Relaxed structures from a DFT study of interstitial O in a stack of orthorhombic Hf0.5Zr0.5O2 between TiN(111) electrodes with 5.6 more O per nm²

They can include metastable forms and reference structures, such as a clean host or a free molecule. Learned potentials proposed many of the starting structures, and made any amorphous part.

A periodic cell (Hf36N60O163Ti80Zr36), relaxed in r2SCAN:
375
Lattice="15.1531 0 0 0 10.5307 0 -0.4786 1.3889 25.1728" pbc="T T T"
Ti 1.708 2.482 0.047
Ti 7.698 2.521 0.013
Ti 10.677 2.46 0.002
Ti 4.649 2.582 0.012
Ti 12.229 5.211 0.018
Ti 10.749 7.749 0.001
Ti 4.58 7.849 0.008
Ti 9.167 10.361 0.025
Ti 3.191 5.122 0.077
Ti 1.641 7.756 0.066
Ti 3.157 10.378 0.063
N 12.247 3.436 1.019
N 10.703 0.736 1.112
N 4.667 0.801 1.131
N 7.679 0.778 1.125
N 13.765 0.825 1.072
N 0.17 3.417 1.1
N 6.185 3.439 1.109
N 7.709 6.044 1.062
N 10.746 5.994 1.147
N 13.764 6.06 1.064
N 9.191 8.603 1.077
N 0.12 8.701 1.108
N 6.174 8.691 1.08
N 12.256 8.69 1.087
N 1.647 0.766 1.158
N 3.173 3.398 1.181
N 9.193 3.362 1.152
N 1.645 6.019 1.15
N 4.656 6.069 1.153
N 3.132 8.665 1.187
Ti 13.777 4.305 2.25
Ti 9.211 1.629 2.307
Ti 0.109 1.665 2.299
Ti 3.155 1.657 2.319
Ti 6.186 1.661 2.314
Ti 12.262 1.67 2.268
Ti 1.652 4.287 2.313
Ti 4.685 4.282 2.341
Ti 7.685 4.3 2.304
Ti 10.715 4.259 2.285
Ti 0.092 6.916 2.298
Ti 3.166 6.933 2.344
Ti 6.172 6.912 2.303
Ti 9.206 6.916 2.281
Ti 12.273 6.932 2.294
Ti 7.687 9.541 2.295
Ti 10.715 9.543 2.283
Ti 1.641 9.56 2.316
Ti 4.671 9.558 2.331
Ti 13.766 9.584 2.28
N 10.734 2.526 3.535
N 13.761 2.549 3.519
N 9.207 5.149 3.546
N 0.119 5.173 3.538
N 12.256 5.171 3.519
N 10.733 7.791 3.531
N 13.764 7.813 3.532
N 0.116 10.449 3.546
N 9.201 10.408 3.549
N 12.247 10.444 3.515
N 1.634 2.541 3.552
N 4.679 2.527 3.571
N 7.7 2.52 3.562
N 3.162 5.169 3.569
N 6.187 5.153 3.568
N 1.626 7.803 3.551
N 4.677 7.798 3.573
N 7.702 7.78 3.553
N 3.16 10.436 3.569
N 6.184 10.416 3.562
Ti 7.682 0.742 4.808
Ti 1.629 0.798 4.792
Ti 4.68 0.776 4.812
Ti 10.729 0.776 4.778
Ti 13.763 0.783 4.781
Ti 0.112 3.421 4.781
Ti 3.157 3.415 4.814
Ti 6.204 3.372 4.828
Ti 9.218 3.406 4.797
Ti 12.263 3.427 4.762
Ti 4.684 6.042 4.808
Ti 7.686 6.016 4.812
Ti 10.724 6.04 4.776
Ti 13.771 6.045 4.794
Ti 1.63 6.062 4.794
Ti 6.201 8.637 4.821
Ti 0.115 8.684 4.784
Ti 3.152 8.68 4.814
Ti 9.216 8.669 4.79
Ti 12.259 8.691 4.762
N 12.251 1.685 5.949
N 10.733 4.315 5.935
N 10.734 9.581 5.931
N 6.183 1.609 6.026
N 9.23 1.638 5.972
N 0.128 1.668 5.982
N 3.156 1.683 5.958
N 7.711 4.236 6.034
N 1.632 4.31 5.96
N 4.665 4.269 5.996
N 13.753 4.306 5.979
N 0.131 6.934 5.983
N 3.158 6.95 5.962
N 6.182 6.874 6.026
N 9.233 6.904 5.973
N 12.253 6.945 5.953
N 4.665 9.535 5.994
N 7.711 9.498 6.033
N 1.636 9.578 5.965
N 13.754 9.573 5.972
Ti 10.757 2.589 7.032
Ti 12.192 5.189 7.034
Ti 10.761 7.858 7.032
Ti 12.199 10.46 7.03
Ti 7.714 2.433 7.106
Ti 4.649 2.528 7.102
Ti 1.682 2.567 7.056
Ti 13.761 2.559 7.061
Ti 6.178 5.096 7.103
Ti 0.138 5.179 7.069
Ti 3.131 5.218 7.056
Ti 9.24 5.173 7.084
Ti 7.716 7.697 7.104
Ti 1.675 7.828 7.06
Ti 4.654 7.798 7.099
Ti 13.765 7.83 7.061
Ti 0.135 10.446 7.068
Ti 6.179 10.362 7.104
Ti 9.245 10.436 7.081
Ti 3.137 10.487 7.057
O 1.619 0.841 8.341
O 10.737 0.853 8.267
O 3.157 3.487 8.29
O 12.28 3.48 8.336
O 1.622 6.103 8.348
O 10.733 6.138 8.278
O 3.159 8.752 8.289
O 12.29 8.757 8.312
O 4.556 0.63 8.53
O 7.554 0.623 8.51
O 13.958 0.801 8.524
O 6.338 3.232 8.512
O 9.344 3.262 8.508
O -0.04 3.424 8.523
O 4.55 5.898 8.521
O 7.55 5.875 8.496
O 13.972 6.065 8.537
O 6.345 8.513 8.515
O 9.346 8.522 8.496
O -0.046 8.694 8.537
Hf 0.465 1.774 9.795
Hf 13.46 4.409 9.783
Hf 0.46 7.033 9.803
Hf 13.462 9.668 9.775
Hf 5.864 1.557 9.889
Hf 8.04 4.19 9.869
Hf 5.846 6.82 9.886
Hf 8.028 9.459 9.85
Hf 10.622 1.946 9.999
Hf 3.291 4.581 10.027
Hf 10.591 7.194 10.024
Hf 3.3 9.844 10.025
O 12.082 5.784 10.604
O 12.091 11.078 10.619
O 1.834 3.178 10.653
O 9.25 5.741 10.714
O 1.836 8.443 10.652
O 9.305 11.067 10.745
O 4.599 3.133 10.775
O 4.613 8.408 10.784
O 12.024 8.526 10.824
O 1.908 0.636 10.876
O 7.225 2.581 10.925
O 12.026 3.254 10.861
O 6.636 5.181 10.873
O 1.897 5.898 10.882
O 7.247 7.81 10.891
O 6.685 10.469 10.918
O 14.513 3.18 11.136
O 14.506 8.437 11.148
O 14.571 11.066 11.133
O 9.489 3.299 11.242
O 14.56 5.812 11.16
O 9.448 8.638 11.18
O 4.438 0.673 11.256
O 4.424 5.942 11.256
Zr 3.071 2.119 12.095
Zr 10.867 4.695 12.087
Zr 3.072 7.386 12.099
Zr 10.861 10.016 12.056
Zr 13.048 1.912 12.154
Zr 0.898 4.555 12.192
O 10.68 6.814 12.249
Zr 13.04 7.204 12.169
Zr 0.903 9.823 12.181
Zr 8.457 1.697 12.408
Zr 5.468 4.334 12.415
Zr 8.467 7.015 12.405
Zr 5.448 9.629 12.441
O 6.886 3.13 13.444
O 11.833 3.203 13.408
O 12.401 5.639 13.383
O 7.075 5.769 13.385
O 2.127 5.855 13.447
O 6.907 8.396 13.378
O 11.907 8.543 13.421
O 7.018 11.033 13.421
O 12.296 10.985 13.425
O 1.659 3.069 13.454
O 1.652 8.341 13.454
O 2.109 11.115 13.454
O 9.605 10.555 13.643
O 4.327 2.676 13.681
O 9.653 5.216 13.737
O 4.337 7.95 13.684
O 14.205 2.443 13.882
O -0.189 5.066 13.939
O 14.206 7.7 13.88
O -0.237 10.36 13.889
O 9.234 2.582 14.068
O 4.706 5.247 14.079
O 9.215 7.871 14.103
O 4.684 10.522 14.111
Hf 10.922 1.605 14.63
Hf 10.942 6.871 14.575
Hf 0.721 1.568 14.725
Hf 5.831 1.648 14.729
Hf 3.03 4.244 14.676
Hf 13.263 4.185 14.681
Hf 8.115 4.252 14.713
Hf 0.725 6.833 14.72
Hf 5.848 6.892 14.694
Hf 3.012 9.509 14.686
Hf 8.095 9.544 14.69
Hf 13.255 9.491 14.7
O 11.875 2.956 15.912
O 7.139 5.641 15.932
O 12.207 5.601 15.862
O 11.862 8.221 15.906
O 6.796 8.29 15.92
O 7.14 10.92 15.948
O 12.198 10.855 15.939
O 1.763 2.949 15.976
O 6.801 3.01 15.995
O 2.104 5.585 15.985
O 1.766 8.208 15.977
O 2.083 10.848 15.997
O 9.84 6.343 16.305
O 9.83 1.083 16.356
O 4.136 3.714 16.396
O 4.124 8.981 16.4
O 9.153 9.049 16.431
O 14.269 8.956 16.433
O -0.298 1.037 16.458
O 4.782 1.143 16.492
O 9.164 3.748 16.456
O 14.248 3.686 16.459
O -0.279 6.31 16.46
O 4.805 6.404 16.474
Zr 13.209 1.934 17.242
Zr 8.217 1.966 17.246
Zr 10.846 4.605 17.176
Zr 8.22 7.226 17.177
Zr 13.22 7.222 17.207
Zr 5.76 9.874 17.225
Zr 10.815 9.85 17.232
Zr 3.131 1.969 17.308
Zr 0.736 4.574 17.283
Zr 5.773 4.592 17.259
Zr 3.147 7.224 17.282
Zr 0.728 9.843 17.319
O 12.193 5.888 18.433
O 11.859 3.245 18.472
O 7.166 5.905 18.479
O 6.817 8.525 18.463
O 11.887 8.525 18.479
O 7.14 11.165 18.489
O 1.787 3.29 18.592
O 6.835 3.287 18.575
O 2.099 5.911 18.583
O 1.808 8.554 18.592
O 2.086 11.192 18.604
O 12.2 11.153 18.555
O 9.252 7.843 18.845
O 14.293 2.556 18.939
O 9.805 5.208 18.877
O 14.297 7.866 18.921
O 9.791 10.495 18.924
O 4.172 2.596 19.035
O 9.222 2.561 18.971
O -0.298 5.22 18.988
O 4.726 5.207 18.967
O 4.186 7.867 19.002
O -0.293 10.478 19.035
O 4.745 10.49 18.971
Hf 13.187 4.284 19.711
Hf 5.854 6.927 19.727
Hf 10.865 6.931 19.744
Hf 8.158 9.546 19.713
Hf 5.844 1.672 19.785
Hf 10.844 1.667 19.801
Hf 8.226 4.331 19.802
Hf 0.736 6.959 19.783
Hf 13.193 9.546 19.778
Hf 0.732 1.699 19.851
Hf 3.116 4.315 19.871
Hf 3.176 9.571 19.853
O 12.231 5.623 20.943
O 11.88 2.985 21.047
O 11.895 8.229 21.035
O 6.806 8.265 21.005
O 7.206 10.887 21.02
O 7.149 5.622 21.054
O 1.747 2.997 21.186
O 6.788 3.026 21.18
O 2.132 5.658 21.21
O 1.74 8.27 21.182
O 2.167 10.894 21.201
O 12.222 10.898 21.169
O 9.743 6.24 21.301
O 9.323 8.852 21.259
O 9.265 3.613 21.422
O 14.251 3.629 21.357
O -0.299 6.344 21.418
O 4.787 6.294 21.398
O 14.241 8.949 21.409
O 4.84 11.547 21.446
O 9.79 11.514 21.438
O 4.17 3.656 21.549
O 4.18 8.895 21.537
O -0.279 11.539 21.54
Zr 8.206 1.93 22.229
Zr 10.813 9.756 22.239
Zr 3.25 1.914 22.28
Zr 13.29 2.047 22.35
Zr 10.858 4.692 22.264
Zr 3.239 7.194 22.317
Zr 8.244 7.278 22.316
Zr 0.653 9.794 22.278
Zr 0.51 4.697 22.362
Zr 5.752 4.71 22.365
Zr 5.877 9.822 22.41
Zr 13.283 7.238 22.459
O 11.782 6.225 23.326
O 7.571 9.014 23.256
O 14.074 5.471 23.62
O 12.026 8.783 23.674
O 7.031 11.362 23.715
O 11.85 3.145 23.753
O 9.661 5.182 23.849
O 7.062 5.849 23.761
O 9.557 7.806 23.819
O -0.286 8.356 23.841
O -0.301 3 23.85
O 5.677 3.252 23.921
O 4.193 5.714 23.863
O 5.368 8.333 23.945
O 4.133 11.011 23.89
O 13.326 11.161 23.913
O 8.683 2.851 24.01
O 2.705 2.965 23.988
O 1.406 5.646 23.982
O 2.612 8.278 23.98
O 10.223 10.833 23.967
O 1.175 10.88 23.976
Ti 13.375 3.967 25.085
Ti -0.312 6.565 25.128
Ti 5.649 6.614 25.146
Ti 13.32 9.227 25.12
Ti 5.671 11.896 25.132
Ti 8.768 6.458 25.162
Ti 7.139 9.153 25.15
Ti 11.754 11.839 25.156
Ti -0.315 11.873 25.163

A periodic cell (Hf36N60O163Ti80Zr36), relaxed in r2SCAN:
375
Lattice="15.1531 0 0 0 10.5307 0 -0.4786 1.3889 25.1728" pbc="T T T"
Ti 1.737 2.491 0.04
Ti 4.677 2.545 0.037
Ti 7.712 2.49 0.025
Ti 9.125 5.016 0.027
Ti 6.173 5.164 0.014
Ti 12.247 5.208 0.008
Ti 1.737 7.756 0.04
Ti 4.677 7.81 0.037
Ti 7.713 7.754 0.025
Ti 9.125 10.281 0.028
Ti 6.173 10.43 0.015
Ti 12.246 10.474 0.01
Ti 3.24 5.075 0.078
Ti 3.24 10.34 0.079
N 13.784 0.805 1.022
N 12.267 3.453 1.022
N 13.784 6.071 1.022
N 12.267 8.718 1.021
N 1.695 0.748 1.132
N 10.727 0.729 1.055
N 0.193 3.42 1.081
N 6.206 3.401 1.141
N 1.695 6.013 1.132
N 10.727 5.994 1.054
N 0.193 8.685 1.081
N 6.206 8.666 1.141
N 7.698 0.748 1.155
N 4.704 0.776 1.165
N 9.204 3.335 1.18
N 3.202 3.374 1.194
N 4.704 6.041 1.165
N 7.698 6.013 1.155
N 3.202 8.639 1.194
N 9.203 8.6 1.18
Ti 13.801 4.306 2.24
Ti 13.801 9.57 2.239
Ti 0.123 1.647 2.27
Ti 6.208 1.64 2.335
Ti 9.235 1.624 2.307
Ti 3.196 1.654 2.335
Ti 12.3 1.688 2.258
Ti 1.681 4.272 2.308
Ti 7.712 4.253 2.348
Ti 10.738 4.252 2.277
Ti 0.122 6.912 2.27
Ti 3.196 6.92 2.335
Ti 6.208 6.905 2.335
Ti 9.235 6.89 2.308
Ti 12.3 6.952 2.258
Ti 1.681 9.538 2.308
Ti 7.712 9.518 2.349
Ti 10.737 9.517 2.277
Ti 4.704 4.263 2.354
Ti 4.704 9.528 2.354
N 1.657 2.527 3.543
N 10.762 2.519 3.529
N 13.79 2.546 3.504
N 0.145 5.173 3.517
N 12.277 5.175 3.495
N 1.658 7.792 3.543
N 10.763 7.783 3.53
N 13.791 7.81 3.504
N 0.145 10.438 3.516
N 12.278 10.44 3.493
N 4.702 2.511 3.595
N 7.727 2.496 3.588
N 6.209 5.135 3.588
N 9.233 5.135 3.56
N 3.186 5.159 3.572
N 4.703 7.777 3.596
N 7.726 7.761 3.588
N 3.186 10.424 3.572
N 6.209 10.401 3.588
N 9.233 10.4 3.559
Ti 12.285 3.425 4.747
Ti 12.286 8.689 4.745
Ti 7.712 0.732 4.837
Ti 1.649 0.783 4.785
Ti 4.706 0.753 4.833
Ti 10.756 0.767 4.769
Ti 13.789 0.774 4.759
Ti 0.142 3.424 4.76
Ti 3.176 3.406 4.818
Ti 6.221 3.369 4.846
Ti 9.246 3.4 4.804
Ti 1.648 6.049 4.786
Ti 4.706 6.018 4.832
Ti 7.711 5.998 4.837
Ti 10.757 6.032 4.771
Ti 13.788 6.038 4.764
Ti 6.222 8.636 4.848
Ti 0.144 8.689 4.759
Ti 3.177 8.672 4.818
Ti 9.245 8.664 4.804
N 12.279 1.681 5.934
N 1.651 4.306 5.945
N 10.765 4.312 5.928
N 12.281 6.945 5.939
N 1.652 9.571 5.946
N 10.769 9.577 5.923
N 13.78 9.57 5.95
N 9.259 1.624 5.987
N 0.149 1.659 5.968
N 3.177 1.675 5.978
N 7.739 4.227 6.042
N 4.679 4.266 6.002
N 13.777 4.305 5.957
N 0.151 6.923 5.97
N 3.177 6.941 5.977
N 9.261 6.89 5.987
N 4.681 9.531 6.003
N 7.74 9.493 6.044
N 6.203 1.59 6.053
N 6.203 6.855 6.055
Ti 10.787 2.59 7.03
Ti 13.789 2.562 7.045
Ti 12.225 5.189 7.026
Ti 13.793 7.832 7.043
Ti 10.79 7.86 7.032
Ti 12.232 10.457 7.018
Ti 7.737 2.442 7.114
Ti 4.678 2.548 7.108
Ti 1.685 2.577 7.052
Ti 6.202 5.057 7.126
Ti 9.277 5.149 7.093
Ti 0.158 5.159 7.062
Ti 3.139 5.196 7.056
Ti 7.741 7.704 7.114
Ti 1.686 7.84 7.054
Ti 4.676 7.812 7.107
Ti 6.201 10.326 7.125
Ti 0.155 10.426 7.059
Ti 9.285 10.409 7.091
Ti 3.141 10.461 7.056
O 1.626 0.838 8.325
O 10.769 0.85 8.258
O 3.169 3.478 8.297
O 12.311 3.477 8.316
O 1.627 6.104 8.332
O 10.765 6.135 8.273
O 3.172 8.742 8.298
O 12.322 8.756 8.293
O 4.573 0.617 8.54
O 7.56 0.618 8.528
O 13.971 0.795 8.502
O 6.35 3.23 8.525
O 9.367 3.257 8.513
O -0.009 3.42 8.505
O 4.568 5.887 8.532
O 7.559 5.873 8.513
O 13.981 6.06 8.515
O 6.365 8.51 8.539
O 9.371 8.515 8.51
O -0.017 8.69 8.518
Hf 0.488 1.774 9.784
Hf 13.467 4.415 9.772
Hf 0.479 7.034 9.793
Hf 13.468 9.672 9.765
Hf 5.877 1.547 9.902
Hf 8.048 4.184 9.876
Hf 5.862 6.808 9.901
Hf 8.028 9.453 9.86
Hf 10.624 1.941 9.991
Hf 3.312 4.574 10.033
Hf 10.588 7.188 10.021
Hf 3.323 9.838 10.032
O 12.089 5.782 10.601
O 12.1 11.076 10.606
O 1.851 3.172 10.654
O 9.255 5.736 10.711
O 1.85 8.437 10.654
O 9.315 11.059 10.737
O 4.616 3.128 10.785
O 12.029 3.253 10.838
O 4.627 8.405 10.794
O 12.023 8.523 10.803
O 1.928 0.632 10.864
O 7.228 2.585 10.937
O 6.661 5.183 10.902
O 1.914 5.895 10.871
O 7.229 7.823 10.937
O 6.721 10.483 10.959
O 14.524 3.183 11.113
O 14.574 5.814 11.141
O 14.512 8.439 11.126
O 14.587 11.068 11.113
O 9.494 3.291 11.238
O 9.445 8.627 11.181
O 4.459 0.664 11.265
O 4.44 5.937 11.264
Zr 10.86 10.011 12.043
Zr 13.06 1.914 12.127
Zr 3.088 2.115 12.101
Zr 10.863 4.691 12.079
Zr 13.046 7.202 12.149
Zr 3.088 7.384 12.105
Zr 0.91 4.556 12.18
O 10.676 6.808 12.245
Zr 0.918 9.822 12.169
Zr 8.447 1.68 12.409
Zr 5.474 4.334 12.439
Zr 8.466 7.009 12.422
Zr 5.466 9.619 12.462
O 1.668 3.074 13.446
O 11.839 3.203 13.376
O 12.403 5.643 13.367
O 7.079 5.773 13.423
O 2.135 5.855 13.44
O 6.902 8.398 13.448
O 11.913 8.539 13.394
O 12.305 10.982 13.379
O 2.121 11.114 13.439
O 6.875 3.126 13.471
O 1.663 8.344 13.451
O 7.031 11.032 13.473
O 9.605 10.544 13.638
O 4.329 2.672 13.699
O 9.649 5.218 13.738
O 4.345 7.944 13.697
O 14.211 2.449 13.854
O -0.186 5.072 13.912
O 14.217 7.702 13.851
O -0.229 10.366 13.862
O 9.234 2.594 14.04
O 4.711 5.252 14.095
O 9.223 7.883 14.099
O 4.686 10.524 14.113
Hf 10.918 1.607 14.584
Hf 13.263 4.19 14.649
Hf 10.937 6.875 14.558
Hf 0.731 1.573 14.7
Hf 3.035 4.247 14.681
Hf 8.107 4.248 14.73
Hf 0.731 6.834 14.704
Hf 5.855 6.895 14.743
Hf 3.025 9.507 14.69
Hf 8.1 9.542 14.74
Hf 13.261 9.493 14.661
Hf 5.832 1.639 14.767
O 12.196 5.606 15.841
O 11.869 2.965 15.872
O 11.861 8.232 15.87
O 12.194 10.868 15.863
O 1.767 2.949 15.966
O 6.807 2.993 16.033
O 2.097 5.587 15.981
O 7.135 5.624 15.982
O 1.769 8.209 15.972
O 6.806 8.265 16.011
O 2.082 10.852 15.976
O 7.122 10.893 16.01
O 9.804 1.078 16.303
O 9.827 6.362 16.311
O -0.299 1.04 16.416
O 4.143 3.718 16.402
O 9.167 3.734 16.444
O 14.253 3.696 16.412
O -0.289 6.312 16.431
O 4.133 8.986 16.414
O 14.259 8.955 16.399
O 4.776 1.132 16.519
O 4.789 6.401 16.496
O 9.154 9.021 16.457
Zr 10.83 4.614 17.15
Zr 13.212 1.952 17.18
Zr 13.209 7.217 17.169
Zr 10.826 9.871 17.166
Zr 3.129 1.977 17.298
Zr 8.222 1.955 17.28
Zr 0.72 4.584 17.276
Zr 5.762 4.603 17.304
Zr 3.139 7.234 17.294
Zr 8.231 7.225 17.263
Zr 0.719 9.844 17.281
Zr 5.752 9.865 17.316
O 11.845 3.249 18.428
O 12.18 5.885 18.413
O 11.849 8.511 18.429
O 12.175 11.151 18.422
O 7.12 5.955 18.546
O 1.775 3.301 18.582
O 6.82 3.325 18.629
O 2.077 5.926 18.58
O 1.777 8.564 18.584
O 6.821 8.586 18.623
O 2.075 11.19 18.576
O 7.117 11.219 18.564
O 9.759 5.247 18.83
O 9.757 10.514 18.84
O 14.269 2.59 18.885
O 14.27 7.859 18.878
O 4.158 2.628 19.024
O 9.224 2.616 18.961
O -0.323 5.224 18.964
O 4.698 5.242 18.997
O 4.164 7.893 19.021
O 9.226 7.882 18.955
O -0.327 10.492 18.959
O 4.699 10.505 19.015
Hf 10.884 1.684 19.717
Hf 13.159 4.288 19.698
Hf 10.884 6.945 19.711
Hf 13.159 9.552 19.701
Hf 0.7 1.708 19.78
Hf 5.8 1.703 19.815
Hf 8.238 4.345 19.836
Hf 0.697 6.974 19.777
Hf 5.805 6.964 19.807
Hf 8.231 9.607 19.836
Hf 3.088 4.33 19.871
Hf 3.087 9.59 19.873
O 12.196 5.668 20.936
O 12.2 10.935 20.942
O 11.811 3.016 21.004
O 11.811 8.28 21.001
O 7.07 5.593 21.103
O 7.072 10.858 21.112
O 1.677 3 21.177
O 6.762 2.97 21.243
O 2.034 5.63 21.183
O 9.665 6.223 21.229
O 6.763 8.234 21.236
O 1.677 8.264 21.179
O 2.035 10.896 21.181
O 9.669 11.492 21.237
O 14.16 3.684 21.356
O 4.686 6.282 21.43
O -0.375 6.357 21.392
O 14.162 8.949 21.354
O -0.373 11.62 21.393
O 4.688 11.552 21.44
O 9.222 3.613 21.476
O 9.221 8.878 21.475
O 4.108 3.633 21.56
O 4.107 8.896 21.563
Zr 8.225 1.885 22.246
Zr 8.226 7.151 22.244
Zr 3.087 1.911 22.279
Zr 10.868 4.701 22.274
Zr 3.09 7.173 22.28
Zr 10.868 9.966 22.275
Zr 13.219 2.006 22.389
Zr 0.407 4.706 22.352
Zr 5.673 4.671 22.417
Zr 13.219 7.274 22.392
Zr 5.672 9.936 22.419
Zr 0.41 9.97 22.353
O 11.646 6.403 23.28
O 11.647 11.667 23.285
O 14.005 5.539 23.636
O 14.006 10.803 23.636
O 11.91 3.592 23.706
O 11.91 8.857 23.706
O -0.26 3.035 23.824
O 9.595 5.285 23.823
O 7.031 5.748 23.806
O -0.26 8.301 23.823
O 9.595 10.549 23.824
O 7.031 11.013 23.811
O 5.703 3.169 23.948
O 1.421 5.665 23.945
O 4.234 5.66 23.902
O 5.703 8.433 23.948
O 1.422 10.932 23.945
O 4.234 10.924 23.906
O 8.643 2.807 24.014
O 2.752 2.945 24.017
O 8.643 8.072 24.013
O 2.752 8.211 24.016
Ti 13.387 3.984 25.061
Ti -0.262 6.584 25.11
Ti 13.387 9.249 25.062
Ti -0.262 11.85 25.11
Ti 10.201 3.913 25.163
Ti 10.202 9.177 25.164
